Relaxed surfaces of Ba2SrUO6 (Fm-3m)

Miller indices refer to the conventional cell with roughly a = 9.0 Å. A slab's termination, or an adsorbate's site, needn't be the most stable one. Unless it was free, the lattice is the bulk crystal's, which may come from another functional.

A (111) slab (12 Ba, 36 O, 6 Sr and 6 U atoms), relaxed in r2SCAN with the first 22 atoms held:
60
Lattice="6.3023 0 0 0 10.9159 0 0 0 31.2375" pbc="T T F"
Sr 0 3.639 13.046
Sr 3.151 9.097 13.046
Ba 3.151 1.819 14.332
Ba 0 7.277 14.332
O 0 1.693 14.422
O 1.685 4.612 14.422
O 4.617 4.612 14.422
O 3.151 7.151 14.422
O 1.466 10.07 14.422
O 4.836 10.07 14.422
U 0 0 15.619
U 3.151 5.458 15.619
O 1.466 0.846 16.816
O 4.836 0.846 16.816
O 3.151 3.765 16.816
O 1.685 6.304 16.816
O 4.617 6.304 16.816
O 0 9.223 16.816
Ba 0 3.639 16.905
Ba 3.151 9.097 16.905
Sr 3.151 1.819 18.192
Sr 0 7.277 18.192
Sr 0 0.124 8.169
O 1.547 1.498 9.065
O 4.755 1.498 9.065
Ba 0 3.77 9.34
O 1.475 6.628 9.262
O 4.827 6.628 9.262
Ba 3.151 8.579 9.505
O 0 9.289 9.623
O 3.151 3.714 10.003
U 3.151 1.777 10.454
U 0 7.251 10.458
O 3.151 10.682 11.032
O 0 5.283 11.345
Ba 3.151 5.522 11.801
O 1.484 7.812 11.816
O 4.818 7.812 11.816
Ba 0 0.066 11.924
O 1.71 2.128 11.958
O 4.592 2.128 11.958
O 1.71 8.788 19.28
O 4.592 8.788 19.28
Ba 0 10.85 19.313
O 1.484 3.104 19.422
O 4.818 3.104 19.422
Ba 3.151 5.394 19.437
O 0 5.633 19.892
O 3.151 0.234 20.206
U 0 3.665 20.779
U 3.151 9.139 20.783
O 3.151 7.202 21.234
O 0 1.627 21.614
Ba 3.151 2.337 21.732
Ba 0 7.146 21.897
O 1.475 4.288 21.976
O 4.827 4.288 21.976
O 1.547 9.418 22.172
O 4.755 9.418 22.172
Sr 0 10.792 23.068

A (111) slab (6 Ba, 18 O, 3 Sr and 3 U atoms), relaxed in r2SCAN with the first 10 atoms held:
30
Lattice="6.3023 0 0 -3.1512 5.458 0 0 0 29.951" pbc="T T F"
Ba 0 3.639 13.046
O 1.685 0.973 13.135
O 4.617 0.973 13.135
O 3.151 3.512 13.135
U 3.151 1.819 14.332
O 3.151 0.127 15.529
O 1.685 2.666 15.529
O 4.617 2.666 15.529
Ba 0 0 15.619
Sr 0 3.639 16.905
Ba 0 0 8.11
O -1.526 2.758 8.091
O 1.526 2.758 8.091
O 0 5.401 8.091
U 0 3.639 9.077
Ba 3.151 1.819 9.966
O 0 1.921 10.298
O -1.488 4.497 10.298
O 1.488 4.497 10.298
Sr 0 0 11.698
Ba 3.151 1.819 18.037
O 0 1.724 18.433
O -1.658 4.596 18.433
O 1.658 4.596 18.433
U 0 0 19.642
Ba 0 3.639 20.329
O 1.538 0.888 20.76
O 4.764 0.888 20.76
O 3.151 3.682 20.76
Sr 3.151 1.819 22.085

A (100) slab (12 Ba, 36 O, 6 Sr and 6 U atoms), relaxed in r2SCAN with the first 28 atoms held:
60
Lattice="8.9128 0 0 0 8.9128 0 0 0 29.1692" pbc="T T F"
O 4.456 0 12.201
O 0 4.456 12.201
Ba 2.228 2.228 12.356
Ba 6.685 2.228 12.356
Ba 2.228 6.685 12.356
Ba 6.685 6.685 12.356
O 0 0 12.512
O 4.456 4.456 12.512
U 0 0 14.585
O 2.073 0 14.585
Sr 4.456 0 14.585
O 6.84 0 14.585
O 0 2.073 14.585
O 4.456 2.383 14.585
Sr 0 4.456 14.585
O 2.383 4.456 14.585
U 4.456 4.456 14.585
O 6.529 4.456 14.585
O 4.456 6.529 14.585
O 0 6.84 14.585
O 0 0 16.658
O 4.456 4.456 16.658
Ba 2.228 2.228 16.813
Ba 6.685 2.228 16.813
Ba 2.228 6.685 16.813
Ba 6.685 6.685 16.813
O 4.456 0 16.968
O 0 4.456 16.968
O 4.921 0 8.185
O 8.449 4.456 8.185
Ba 6.685 2.228 8.528
Ba 6.685 6.685 8.528
Sr 0.187 0 10.184
U 4.521 0 10.152
O 6.673 0 10.18
O 4.761 2.118 10.219
O 8.608 2.338 10.219
Sr 4.269 4.456 10.184
O 6.697 4.456 10.18
U 8.848 4.456 10.152
O 8.608 6.575 10.219
O 4.761 6.795 10.219
O 2.481 0 10.429
O 1.975 4.456 10.429
O 2.481 0 18.74
O 1.975 4.456 18.74
Sr 0.187 0 18.985
U 4.521 0 19.017
O 6.673 0 18.99
O 4.761 2.118 18.95
O 8.608 2.338 18.95
Sr 4.269 4.456 18.985
O 6.697 4.456 18.99
U 8.848 4.456 19.017
O 8.608 6.575 18.95
O 4.761 6.795 18.95
Ba 6.685 2.228 20.642
Ba 6.685 6.685 20.642
O 4.921 0 20.984
O 8.449 4.456 20.984

A (210) slab (12 Ba, 36 O, 6 Sr and 6 U atoms), relaxed in r2SCAN with the first 24 atoms held:
60
Lattice="8.9128 0 0 -4.4564 9.9648 0 0 0 27.7578" pbc="T T F"
O 4.456 1.854 11.817
Ba -2.228 6.975 11.886
Ba 2.228 6.975 11.886
O 0 2.132 11.955
O 0 9.038 12.744
U 0 3.986 12.882
O 2.073 3.986 12.882
Sr 4.456 3.986 12.882
O 6.84 3.986 12.882
O 4.456 8.899 13.021
O 0 5.84 13.809
Ba 2.228 0.996 13.879
Ba 6.685 0.996 13.879
O 4.456 6.118 13.948
O 0 3.059 14.737
O -2.383 7.972 14.875
Sr 0 7.972 14.875
O 2.383 7.972 14.875
U 4.456 7.972 14.875
O 4.456 2.92 15.014
O 4.456 9.826 15.802
O 4.456 0.139 15.941
Ba -2.228 4.982 15.872
Ba 2.228 4.982 15.872
Ba 2.415 9.481 8.229
O 8.161 1.378 8.914
O 4.1 4.033 8.9
Sr -0.088 6.04 8.941
O 2.373 6.331 8.875
O -2.496 5.586 9.037
U 4.396 5.961 8.965
O 4.741 0.767 9.121
O 4.604 7.925 9.064
Ba 6.563 2.922 10.018
Ba 2.136 2.763 10.183
O -0.313 7.899 10.226
Sr -4.42 9.919 10.766
O 0.114 4.767 10.884
O 2.074 9.512 10.888
U -0.026 9.876 10.907
O 4.388 5.845 11.046
O 2.362 0.237 11.119
O 6.551 1.756 16.639
O 0.068 6.113 16.712
U 4.483 2.082 16.851
O 2.383 2.445 16.869
O 4.343 7.191 16.874
Sr -0.037 2.039 16.992
O 4.77 4.059 17.532
Ba 2.32 9.195 17.575
Ba -2.107 9.035 17.74
O 4.171 1.226 18.637
O -0.148 4.033 18.693
O -1.96 6.371 18.721
O 0.752 0.615 18.844
Sr 4.545 5.918 18.817
U 0.061 5.996 18.793
O 2.083 5.627 18.882
O 0.357 7.925 18.858
Ba 2.041 2.477 19.529

A (110) slab (8 Ba, 24 O, 4 Sr and 4 U atoms), relaxed in r2SCAN with the first 16 atoms held:
40
Lattice="6.3023 0 0 0 8.9128 0 0 0 28.1851" pbc="T T F"
Sr 0 0 12.517
Ba 3.151 2.228 12.517
O 0 2.383 12.517
U 0 4.456 12.517
O 0 6.529 12.517
Ba 3.151 6.685 12.517
O 1.466 4.456 13.983
O 4.836 4.456 13.983
O 1.685 0 14.202
O 4.617 0 14.202
U 3.151 0 15.668
O 3.151 2.073 15.668
Ba 0 2.228 15.668
Sr 3.151 4.456 15.668
Ba 0 6.685 15.668
O 3.151 6.84 15.668
O 1.474 0 8.243
O 4.829 0 8.243
U 3.151 0 9.351
Sr 3.151 4.456 9.409
Ba 0 1.814 9.546
Ba 0 7.099 9.546
O 3.151 2.115 9.557
O 3.151 6.798 9.557
O 1.694 0 10.906
O 4.608 0 10.906
O 1.48 4.456 11.022
O 4.822 4.456 11.022
O 1.671 0 17.163
O 4.632 0 17.163
O 1.457 4.456 17.279
O 4.845 4.456 17.279
O 0 2.342 18.628
Ba 3.151 2.642 18.639
Ba 3.151 6.271 18.639
O 0 6.571 18.628
Sr 0 0 18.776
U 0 4.456 18.834
O 1.678 4.456 19.942
O 4.625 4.456 19.942
